Relaxed structures from a DFT study of interstitial H near the interface of amorphous Al2O3 on amorphous In3GaZn2O8

They can include metastable forms and reference structures, such as a clean host or a free molecule. Learned potentials proposed many of the starting structures, and made any amorphous part.

A periodic cell (Al52Ga10HIn30O158Zn20, charge +1), relaxed in r2SCAN:
271
Lattice="11 0 0 0 11 0 0 0 26.1985" pbc="T T T"
O 7.544 9.494 0.238
O 0.334 10.075 0.195
In 8.219 3.538 0.421
O 5.522 7.175 0.596
In 2.554 3.754 0.654
Zn 3.599 0.349 0.772
Zn 6.946 0.261 0.809
O 9.221 5.199 1.005
Ga 5.722 5.292 1.047
O 5.974 3.209 1.147
In 3.452 7.467 1.104
O 1.303 7.741 1.149
In 9.393 9.11 1.085
O 3.848 5.23 1.419
In 0.091 6.03 1.433
Zn 0.037 2.424 1.64
O 9.169 2.247 1.714
O 3.267 9.683 1.734
O 3.289 2.043 1.912
Zn 1.331 9.724 1.959
O 1.03 3.989 2.268
O 5.853 0.126 2.418
O 9.45 7.497 2.411
O 0.858 0.795 2.565
O 8.856 10.524 2.574
O 6.523 5.655 2.748
Zn 8.458 5.737 2.722
In 5.334 2.131 2.792
O 3.924 7.271 3.164
Zn 4.121 5.196 3.424
Ga 10.324 0.094 3.521
Ga 2.339 1.542 3.474
Zn 8.867 2.732 3.544
O 0.569 6.516 3.621
O 0.247 9.443 3.638
In 4.276 9.458 3.571
O 7.158 1.972 3.946
O 9.438 4.512 4.016
Ga 10.194 7.741 4.128
In 7.261 10.705 4.149
O 4.71 3.532 4.204
O 6.15 8.929 4.2
O 3.55 0.373 4.276
In 0.645 4.439 4.323
Zn 2.31 7.126 4.303
O 10.04 1.507 4.615
In 6.417 6.896 4.58
O 2.653 5.292 4.829
O 1.766 2.58 4.885
O 8.541 7.135 5.017
O 2.948 8.72 5.233
Zn 1.181 9.494 5.384
In 6.312 2.882 5.634
O 8.843 10.164 5.575
O 6.85 4.999 5.683
O 10.847 8.101 5.91
Zn 4.312 0.498 6.05
O 6.345 0.49 5.993
In 8.956 5 6.067
In 3.14 3.89 6.194
O 0.104 4.843 6.316
O 5.16 6.937 6.279
In 9.149 1.043 6.481
Zn 1.172 1.589 6.519
O 4.512 2.373 6.614
O 8.13 2.956 6.757
In 8.876 8.413 6.853
O 1.194 10.658 6.873
Zn 0.387 6.568 7.074
In 3.88 8.255 7.135
Zn 5.861 5.479 7.321
O 10.613 1.959 7.534
O 4.297 10.302 7.624
O 2.115 2.843 7.735
O 9.359 6.433 7.667
O 1.779 7.759 7.886
O 7.165 8.742 8.002
In 6.426 10.758 8.012
O 4.168 4.716 8.074
Ga 0.925 9.471 8.223
O 8.35 0.554 8.398
In 3.99 2.542 8.698
O 10.169 9.162 8.809
O 5.942 1.708 8.925
In 7.779 2.772 8.859
O 6.824 4.823 8.924
In 0.37 3.022 9.094
O 4.364 8.022 9.248
Zn 8.633 5.599 9.26
O 9.44 3.854 9.726
Zn 2.274 7.5 9.831
O 1.802 9.657 9.85
In 6.551 8.148 9.916
In 3.936 10.113 9.864
O 3.234 1.088 10.007
In 4.81 5.208 10.045
In 9.262 0.069 10.183
O 6.058 10.191 10.232
Ga 10.15 8.046 10.346
O 10.829 1.363 10.421
O 1.798 3.735 10.408
O 8.497 7.191 10.435
O 0.525 6.908 10.646
Zn 1.469 0.438 10.666
O 4.617 3.254 10.72
Zn 5.953 1.671 10.925
O 7.95 1.677 10.897
O 3.193 6.299 11.068
O 6.01 6.48 11.172
O 9.839 9.502 11.538
Ga 2.983 2.735 11.55
In 9.255 2.949 11.86
In 1.413 5.304 11.86
O 3.727 9.506 11.995
Zn 7.867 6.381 12.166
O 2.097 1.274 12.327
In 4.48 7.458 12.308
O 10.806 4.054 12.498
O 5.291 1.199 12.665
O 7.969 4.531 12.669
O 6.252 8.551 12.695
Zn 5.547 10.326 12.673
O 2.866 4.058 12.842
O 10.023 1.421 13.33
Ga 9.924 8.933 13.305
Ga 0.845 1.434 13.616
O 8.707 7.527 13.556
In 2.462 9.472 13.636
O 0.625 8.369 13.756
O 3.387 7.534 14.016
O 0.956 5.645 14.09
Ga 5.874 1.938 14.214
O 5.589 3.802 14.235
Al 10.993 4.21 14.223
Al 7.357 4.155 14.26
Zn 3.775 4.423 14.386
O 7.672 2.398 14.494
In 7.143 8.567 14.575
O 1.308 10.936 14.581
O 6.363 10.516 14.659
O 0.976 2.861 14.766
O 9.394 9.91 14.817
Al 0.774 7.092 14.978
In 9.155 1.079 15.223
O 9.59 4.418 15.302
O 7.281 5.604 15.377
O 3.081 9.396 15.725
Al 3.647 7.649 15.848
O 4.042 5.77 15.89
O 10.23 7.24 15.911
O 5.635 7.672 15.926
O 5.24 1.552 15.962
Al 8.956 5.979 15.961
Al 6.164 0.064 16.306
O 3.02 3.53 16.308
O 1.93 6.912 16.274
Al 9.768 8.961 16.304
Al 1.826 10.522 16.262
Al 5.753 5.852 16.39
Al 1.262 2.63 16.525
O 8.086 8.439 16.617
O 10.433 2.047 16.73
Al 2.412 5.212 16.702
O 7.851 0.397 16.802
O 2.096 1.13 16.886
O 0.283 9.729 16.939
Al 4.545 2.858 16.969
O 0.698 4.34 17.074
Al 9.779 3.638 17.235
O 5.717 4.188 17.232
O 5.509 9.841 17.389
Al 6.538 8.275 17.481
O 8.909 5.244 17.603
O 8.061 2.936 17.761
O 3.868 7.763 17.871
O 6.607 6.415 17.963
Al 7.254 4.485 18.094
O 2.587 10.251 18.242
Al 7.909 1.285 18.326
H 10.801 5.982 18.262
Al 4.096 9.419 18.344
O 4.2 2.044 18.473
O 2.553 5.334 18.473
Al 2.555 1.122 18.72
Al 0.824 9.658 18.673
O 1.459 2.572 18.798
Al 2.697 7.011 18.95
O 6.465 0.654 19.149
O 10.241 3.57 19.135
Al 1.152 4.324 19.054
O 10.998 5.862 19.209
O 1.272 8.019 19.157
O 6.826 8.574 19.238
O 10.109 9.17 19.282
O 9.303 0.969 19.373
O 0.762 0.243 19.543
Al 10.873 1.894 19.492
Al 7.182 6.851 19.689
O 7.471 4.751 19.86
Al 9.331 5.017 19.916
Al 5.066 1.58 19.982
O 8.915 6.819 20.017
Al 10.586 7.571 19.95
O 4.523 9.396 20.134
Al 6.364 10.037 20.28
Al 9.449 10.449 20.272
O 3.32 0.913 20.419
O 3.383 6.848 20.564
O 5.893 6.422 20.848
O 1.717 4.42 20.887
O 5.893 2.872 20.973
O 7.946 10.27 21.071
O 0.414 1.951 21.243
Al 6.088 4.669 21.323
Al 4.807 7.809 21.305
O 5.548 0.401 21.375
Al 0.94 0.235 21.456
O 2.044 9.844 21.522
Al 3.769 10.509 21.488
O 9.836 4.69 21.578
Al 2.901 5.554 21.646
O 0.15 7.409 21.595
O 10.395 10.444 21.733
O 6.16 8.813 21.955
Al 1.316 3.145 22.081
O 4.305 4.601 22.174
Al 6.492 1.71 22.317
Al 1.691 8.196 22.397
Al 0.095 5.78 22.546
O 3.605 8.332 22.587
O 8.154 2.338 22.685
Al 7.522 9.623 22.66
O 7.154 4.898 22.811
O 1.866 6.344 22.836
O 2.715 2.47 22.989
Al 8.807 4.163 22.964
O 0.584 4.085 23.335
O 3.949 10.96 23.289
O 0.997 0.454 23.412
Al 10.419 10.041 23.433
Al 4.104 3.442 23.51
O 8.947 8.937 23.463
O 6.977 0.121 23.553
O 5.553 2.435 23.678
O 9.743 5.917 23.725
O 0.704 8.828 23.843
Al 2.622 0.91 23.876
O 4.954 6.446 24.033
Al 6.505 5.785 24.229
Al 4.103 7.92 24.217
Al 8.551 1.582 24.268
Al 9.19 7.41 24.412
Al 5.373 10.822 24.353
O 9.813 0.363 24.564
O 9.316 3.395 24.597
O 7.498 7.142 24.836
O 5.341 9.116 24.815
Al 0.044 3.857 24.985
O 3.967 3.408 25.291
O 2.769 8.054 25.34
Al 0.51 0.62 25.375
O 2.326 0.643 25.551
O 7.436 1.813 25.643
Al 5.655 2.611 25.584
O 6.547 4.625 25.566
Al 0.975 8.417 25.617
O 5.16 0.789 25.826
O 10.219 7.782 25.783
Al 6.505 8.239 25.833
O 0.428 2.342 25.87
O 0.994 4.97 25.966

A periodic cell (Al52Ga10HIn30O158Zn20, charge -1), relaxed in r2SCAN:
271
Lattice="11 0 0 0 11 0 0 0 26.1985" pbc="T T T"
O 0.35 10.087 0.202
O 7.533 9.487 0.251
In 8.251 3.543 0.392
In 2.553 3.754 0.643
O 5.547 7.182 0.64
Zn 3.613 0.349 0.793
Zn 6.935 0.253 0.811
O 9.225 5.203 1.027
Ga 5.735 5.29 1.054
In 3.466 7.466 1.092
In 9.394 9.119 1.079
O 5.983 3.216 1.155
O 1.314 7.75 1.15
O 3.856 5.228 1.42
In 0.092 6.048 1.424
Zn 0.046 2.434 1.628
O 9.178 2.257 1.712
O 3.28 9.682 1.745
O 3.305 2.049 1.929
Zn 1.342 9.722 1.953
O 1.044 3.987 2.269
O 5.856 0.124 2.435
O 9.453 7.508 2.418
O 0.868 0.802 2.562
O 8.863 10.525 2.577
Zn 8.465 5.738 2.739
In 5.35 2.138 2.796
O 6.529 5.646 2.767
O 3.917 7.27 3.162
Zn 4.132 5.195 3.425
Ga 10.339 0.095 3.51
Ga 2.349 1.543 3.478
Zn 8.873 2.726 3.542
O 0.574 6.516 3.618
O 0.262 9.447 3.643
In 4.279 9.446 3.583
O 7.167 1.967 3.953
O 9.448 4.502 4.024
Ga 10.2 7.741 4.133
O 4.727 3.534 4.208
O 6.157 8.917 4.203
In 7.27 10.696 4.158
O 3.533 0.355 4.289
In 0.66 4.437 4.316
Zn 2.312 7.121 4.308
O 10.043 1.495 4.612
In 6.434 6.885 4.597
O 2.668 5.287 4.832
O 1.777 2.579 4.889
O 8.553 7.129 5.02
O 2.953 8.711 5.244
Zn 1.19 9.492 5.394
In 6.315 2.874 5.643
O 8.844 10.148 5.587
O 6.869 4.99 5.697
O 10.858 8.093 5.911
O 6.338 0.471 5.985
Zn 4.311 0.492 6.057
In 8.977 4.961 6.082
In 3.14 3.898 6.22
O 0.135 4.843 6.304
O 5.155 6.913 6.277
In 9.18 1.024 6.491
Zn 1.184 1.588 6.525
O 4.513 2.369 6.611
O 8.131 2.929 6.756
In 8.893 8.393 6.876
O 1.149 10.655 6.885
Zn 0.397 6.559 7.084
In 3.894 8.24 7.149
Zn 5.877 5.472 7.337
O 10.615 2.039 7.487
O 4.297 10.289 7.619
O 2.134 2.817 7.745
O 9.374 6.397 7.659
O 1.798 7.742 7.877
O 7.165 8.707 7.996
In 6.444 10.732 8.001
O 4.18 4.707 8.082
Ga 0.929 9.446 8.231
O 8.382 0.518 8.392
In 4.006 2.524 8.709
O 10.182 9.107 8.805
O 5.961 1.686 8.902
In 7.796 2.744 8.867
O 6.841 4.802 8.925
In 0.383 2.985 9.126
Zn 8.662 5.566 9.269
O 4.384 8.013 9.253
O 9.45 3.816 9.724
Zn 2.279 7.477 9.838
O 1.825 9.619 9.844
In 6.578 8.148 9.949
In 3.962 10.088 9.881
O 3.263 1.06 10.022
In 4.836 5.179 10.071
In 9.266 0.022 10.201
O 6.09 10.198 10.181
O 10.865 1.286 10.352
O 1.857 3.681 10.399
O 8.51 7.168 10.404
Ga 10.168 8.018 10.387
O 0.53 6.839 10.599
Zn 1.495 0.385 10.689
O 4.657 3.216 10.705
Zn 5.969 1.59 10.92
O 7.96 1.627 10.88
O 3.213 6.277 11.062
O 6.02 6.474 11.178
O 9.872 9.49 11.541
Ga 3.034 2.676 11.569
In 1.452 5.24 11.849
In 9.221 2.885 11.913
O 3.724 9.519 11.994
Zn 7.878 6.323 12.146
O 2.098 1.238 12.336
In 4.482 7.458 12.32
O 10.84 3.948 12.443
O 7.946 4.471 12.612
O 5.284 1.216 12.678
O 6.218 8.578 12.691
O 2.944 4.016 12.832
Zn 5.496 10.337 12.804
O 10.009 1.311 13.297
O 8.665 7.577 13.394
Ga 9.936 8.937 13.365
Ga 0.823 1.406 13.614
O 0.67 8.345 13.611
In 2.459 9.489 13.646
O 0.978 5.589 13.984
O 3.363 7.537 13.998
Ga 5.915 1.974 14.219
Al 10.957 4.192 14.175
O 5.685 3.82 14.252
Al 7.524 4.147 14.304
Zn 3.842 4.394 14.392
O 7.729 2.336 14.466
In 7.18 8.537 14.573
O 1.295 10.928 14.597
O 0.926 2.843 14.744
O 6.371 10.5 14.665
Al 0.796 7.061 14.837
O 9.431 9.812 14.927
O 9.432 4.435 15.054
In 9.167 0.949 15.248
O 7.258 5.655 15.333
O 10.193 7.167 15.574
O 3.078 9.405 15.723
Al 3.63 7.643 15.841
O 4.023 5.758 15.868
Al 8.947 5.969 15.928
O 5.584 7.671 15.907
O 5.233 1.554 15.95
O 1.9 6.904 16.181
Al 6.146 0.058 16.306
O 2.997 3.525 16.275
Al 1.813 10.522 16.295
Al 5.742 5.847 16.359
Al 1.216 2.638 16.516
O 8.032 8.333 16.545
Al 9.84 8.695 16.545
O 10.379 2.047 16.705
Al 2.349 5.208 16.66
O 7.818 0.369 16.834
O 2.062 1.149 16.89
Al 4.521 2.863 16.96
O 0.629 4.334 16.989
O 0.315 9.75 16.982
O 5.707 4.181 17.21
Al 9.748 3.595 17.341
O 5.492 9.836 17.386
O 8.858 5.175 17.516
Al 6.509 8.25 17.459
O 8.009 2.898 17.8
H 10.052 7.708 17.868
O 3.842 7.764 17.852
O 6.568 6.405 17.96
Al 7.237 4.473 18.098
Al 4.079 9.416 18.338
O 2.608 10.297 18.257
Al 7.9 1.254 18.354
O 2.522 5.338 18.416
O 4.186 2.058 18.474
Al 2.517 1.161 18.735
Al 0.829 9.688 18.724
O 1.424 2.638 18.781
Al 2.679 6.994 18.933
O 10.176 3.541 19.146
Al 1.086 4.421 19.059
O 6.444 0.64 19.178
O 1.335 8.058 19.168
O 6.797 8.575 19.227
O 9.299 0.981 19.416
Al 10.877 1.925 19.528
O 0.033 5.783 19.472
O 10.22 9.275 19.485
O 0.82 0.319 19.566
Al 7.181 6.844 19.672
Al 10.594 7.511 19.757
O 7.462 4.763 19.86
Al 9.414 5.083 19.931
Al 5.046 1.589 19.984
O 8.879 6.838 20.038
O 4.511 9.408 20.143
Al 6.349 10.037 20.272
O 3.327 0.945 20.442
Al 9.435 10.492 20.36
O 3.418 6.821 20.53
O 1.841 4.357 20.889
O 5.909 6.441 20.868
O 5.88 2.881 20.982
O 7.913 10.271 21.096
O 0.42 1.99 21.282
Al 6.12 4.688 21.302
Al 4.796 7.816 21.28
O 5.539 0.409 21.406
Al 0.925 0.28 21.48
Al 3.756 10.525 21.495
O 9.799 4.663 21.617
Al 2.916 5.555 21.634
O 0.095 7.482 21.558
O 2.022 9.892 21.559
O 10.347 10.595 21.831
O 6.13 8.816 21.991
Al 1.362 3.168 22.09
O 4.338 4.638 22.218
Al 6.474 1.726 22.305
Al 1.623 8.202 22.338
Al 0.054 5.833 22.459
O 3.582 8.325 22.562
O 8.138 2.318 22.7
Al 7.508 9.609 22.671
O 7.149 4.886 22.829
O 1.839 6.366 22.776
O 2.741 2.468 23.021
Al 8.791 4.125 22.967
O 0.616 4.11 23.329
O 3.947 10.951 23.317
O 1.001 0.482 23.486
Al 4.122 3.454 23.516
O 8.937 8.948 23.49
Al 10.408 10.051 23.472
O 7.003 0.115 23.597
O 5.558 2.424 23.697
O 9.783 5.934 23.744
Al 2.637 0.921 23.909
O 0.694 8.839 23.852
O 4.956 6.471 24.11
Al 6.506 5.789 24.23
Al 4.086 7.942 24.19
Al 8.502 1.514 24.264
Al 9.204 7.415 24.41
Al 5.379 10.825 24.361
O 9.801 0.358 24.623
O 9.318 3.4 24.602
O 7.509 7.14 24.843
O 5.333 9.121 24.829
Al 0.05 3.897 24.954
O 3.986 3.421 25.305
O 2.773 8.071 25.343
Al 0.521 0.648 25.373
O 2.343 0.678 25.593
Al 5.662 2.613 25.596
O 6.562 4.631 25.576
Al 0.981 8.429 25.611
O 7.434 1.813 25.662
O 5.169 0.787 25.844
O 10.222 7.792 25.8
Al 6.5 8.229 25.829
O 0.444 2.379 25.867
O 0.999 4.99 25.974

A periodic cell (Al52Ga10HIn30O158Zn20, net moment 1 μB), relaxed in r2SCAN:
271
Lattice="11 0 0 0 11 0 0 0 26.1985" pbc="T T T"
O 7.557 9.494 0.23
O 0.35 10.074 0.187
In 8.215 3.542 0.434
O 5.521 7.17 0.58
In 2.56 3.745 0.66
Zn 3.619 0.345 0.782
Zn 6.986 0.266 0.826
O 9.231 5.202 0.988
Ga 5.723 5.287 1.046
O 5.979 3.204 1.143
In 3.453 7.464 1.108
O 1.305 7.738 1.146
In 9.404 9.107 1.091
O 3.851 5.227 1.415
In 0.103 6.019 1.445
Zn 0.037 2.416 1.65
O 9.167 2.247 1.714
O 3.272 9.676 1.73
O 3.288 2.039 1.911
Zn 1.336 9.727 1.964
O 1.029 3.984 2.266
O 5.858 0.129 2.403
O 9.451 7.492 2.409
O 0.857 0.786 2.568
O 8.854 10.533 2.56
O 6.532 5.649 2.732
Zn 8.465 5.734 2.716
In 5.333 2.128 2.795
O 3.922 7.263 3.164
Zn 4.123 5.195 3.429
Ga 10.316 0.086 3.534
Ga 2.34 1.535 3.478
Zn 8.865 2.728 3.551
O 0.568 6.507 3.618
O 0.24 9.434 3.632
In 4.272 9.448 3.579
O 7.156 1.967 3.947
O 9.438 4.51 4.01
Ga 10.193 7.731 4.13
O 4.711 3.53 4.2
O 6.157 8.921 4.177
In 7.256 10.703 4.15
O 3.561 0.373 4.269
In 0.642 4.428 4.329
Zn 2.307 7.119 4.312
O 10.042 1.509 4.617
In 6.418 6.888 4.577
O 2.647 5.284 4.824
O 1.766 2.574 4.889
O 8.542 7.129 5.015
O 2.943 8.717 5.229
Zn 1.175 9.489 5.383
In 6.307 2.878 5.638
O 8.852 10.163 5.56
O 6.846 4.993 5.681
O 10.85 8.091 5.909
O 6.342 0.484 5.997
Zn 4.307 0.493 6.053
In 8.951 4.995 6.069
In 3.135 3.894 6.205
O 0.097 4.833 6.321
O 5.155 6.934 6.271
In 9.143 1.04 6.484
Zn 1.175 1.579 6.525
O 4.505 2.368 6.616
O 8.13 2.953 6.76
In 8.874 8.412 6.852
O 1.199 10.647 6.873
Zn 0.378 6.557 7.087
In 3.867 8.241 7.135
Zn 5.86 5.482 7.321
O 10.616 1.929 7.546
O 4.294 10.296 7.632
O 2.107 2.842 7.741
O 9.352 6.431 7.67
O 1.767 7.749 7.895
O 7.156 8.753 7.994
In 6.418 10.764 8.023
O 4.163 4.711 8.072
Ga 0.907 9.46 8.221
O 8.34 0.56 8.408
In 3.984 2.538 8.701
O 10.153 9.153 8.814
O 5.93 1.7 8.95
In 7.773 2.771 8.863
O 6.816 4.827 8.931
In 0.359 3.021 9.093
O 4.355 8 9.243
Zn 8.632 5.596 9.266
O 9.437 3.853 9.735
Zn 2.264 7.495 9.841
O 1.78 9.659 9.849
In 3.907 10.108 9.844
In 6.542 8.112 9.887
O 3.213 1.095 10.017
In 4.8 5.225 10.04
In 9.243 0.06 10.201
O 6.033 10.146 10.282
O 10.802 1.376 10.449
O 1.782 3.726 10.419
Ga 10.142 8.039 10.356
O 8.492 7.176 10.456
Zn 1.44 0.433 10.669
O 4.602 3.271 10.727
O 0.522 6.903 10.666
O 7.94 1.687 10.917
Zn 5.956 1.775 10.962
O 3.187 6.294 11.083
O 6.005 6.476 11.202
Ga 2.967 2.717 11.545
O 9.848 9.488 11.561
In 9.268 2.946 11.866
In 1.414 5.297 11.869
O 3.704 9.477 11.971
Zn 7.856 6.37 12.193
O 2.093 1.25 12.336
In 4.476 7.45 12.327
Zn 5.584 10.315 12.445
O 10.793 4.078 12.526
O 5.301 1.165 12.662
O 7.946 4.509 12.689
O 6.234 8.56 12.747
O 2.849 4.031 12.848
Ga 9.933 8.902 13.319
O 10.033 1.422 13.353
Ga 0.852 1.42 13.63
O 8.694 7.515 13.596
In 2.479 9.477 13.641
O 0.638 8.36 13.784
O 3.383 7.539 14.033
O 0.99 5.629 14.133
Al 0.016 4.202 14.247
Ga 5.918 1.787 14.254
O 5.564 3.684 14.262
Al 7.299 4.102 14.257
Zn 3.775 4.34 14.396
O 7.688 2.371 14.528
In 7.148 8.641 14.588
O 1.321 10.928 14.601
O 6.433 10.618 14.705
O 0.993 2.846 14.784
O 9.407 9.897 14.829
Al 0.795 7.084 15.003
In 9.174 1.064 15.245
O 9.634 4.407 15.346
O 7.276 5.545 15.39
O 3.102 9.395 15.746
O 4.053 5.758 15.884
Al 8.957 5.967 15.948
O 10.242 7.228 15.928
Al 3.662 7.645 15.852
O 5.65 7.668 15.931
O 5.267 1.533 16.035
O 3.036 3.518 16.323
O 1.948 6.915 16.305
Al 9.781 8.949 16.315
Al 1.842 10.515 16.275
Al 6.213 0.072 16.381
Al 5.758 5.845 16.394
Al 1.277 2.621 16.542
O 8.094 8.44 16.627
Al 2.433 5.207 16.705
O 10.453 2.042 16.759
O 7.909 0.379 16.86
O 2.108 1.12 16.906
Al 4.562 2.855 16.992
O 0.297 9.72 16.953
O 0.724 4.336 17.091
Al 9.795 3.646 17.226
O 5.718 4.191 17.262
O 5.53 9.825 17.409
Al 6.551 8.26 17.49
O 8.919 5.251 17.611
O 8.075 2.94 17.77
O 3.889 7.754 17.884
O 6.62 6.412 17.97
Al 7.267 4.49 18.095
H 10.803 5.984 18.261
Al 4.109 9.41 18.35
O 2.602 10.245 18.264
Al 7.934 1.299 18.358
O 4.201 2.053 18.502
O 2.574 5.328 18.482
Al 2.566 1.118 18.738
Al 0.838 9.656 18.685
O 1.475 2.571 18.815
Al 2.709 7.006 18.952
O 10.256 3.575 19.14
Al 1.164 4.325 19.052
O 6.474 0.657 19.15
O 0.01 5.866 19.206
O 1.287 8.017 19.168
O 6.842 8.566 19.248
O 10.123 9.171 19.296
O 9.315 0.983 19.412
Al 10.887 1.9 19.5
O 0.772 0.245 19.552
Al 7.196 6.844 19.697
O 7.483 4.751 19.865
Al 9.345 5.016 19.915
Al 5.074 1.577 19.997
O 8.928 6.818 20.026
Al 10.599 7.569 19.955
O 4.537 9.39 20.141
Al 6.375 10.029 20.285
Al 9.464 10.451 20.285
O 3.326 0.905 20.44
O 3.393 6.847 20.571
O 1.723 4.425 20.893
O 5.903 6.416 20.851
O 5.911 2.865 20.981
O 7.957 10.267 21.076
O 0.426 1.952 21.252
Al 6.101 4.662 21.324
Al 4.821 7.803 21.312
O 5.561 0.394 21.378
Al 0.955 0.237 21.465
O 2.048 9.837 21.523
Al 3.777 10.494 21.499
O 9.848 4.689 21.578
Al 2.912 5.552 21.65
O 0.162 7.403 21.599
O 10.408 10.447 21.744
O 6.175 8.805 21.958
Al 1.326 3.148 22.087
O 4.316 4.594 22.169
Al 6.508 1.7 22.326
Al 1.7 8.195 22.4
Al 0.106 5.778 22.549
O 3.618 8.342 22.588
O 8.169 2.336 22.689
Al 7.531 9.622 22.665
O 7.165 4.897 22.811
O 1.88 6.344 22.841
O 2.726 2.473 22.992
Al 8.819 4.168 22.967
O 0.592 4.086 23.341
O 3.959 10.96 23.294
O 1.016 0.454 23.415
Al 10.429 10.04 23.442
Al 4.118 3.441 23.511
O 8.957 8.936 23.464
O 6.981 0.117 23.551
O 5.565 2.433 23.677
O 9.748 5.918 23.721
O 0.715 8.827 23.842
Al 2.638 0.916 23.883
O 4.963 6.448 24.007
Al 6.511 5.785 24.228
Al 4.112 7.919 24.219
Al 8.578 1.6 24.277
Al 9.195 7.41 24.414
Al 5.383 10.82 24.359
O 9.828 0.368 24.564
O 9.327 3.399 24.597
O 7.502 7.142 24.833
O 5.35 9.113 24.814
Al 0.053 3.858 24.994
O 3.976 3.407 25.289
O 2.776 8.049 25.335
Al 0.527 0.621 25.381
O 2.341 0.652 25.557
O 7.449 1.814 25.641
Al 5.662 2.605 25.585
O 6.548 4.623 25.559
Al 0.983 8.415 25.62
O 5.168 0.79 25.823
O 10.226 7.787 25.778
Al 6.514 8.24 25.837
O 0.431 2.341 25.872
O 1.007 4.971 25.966
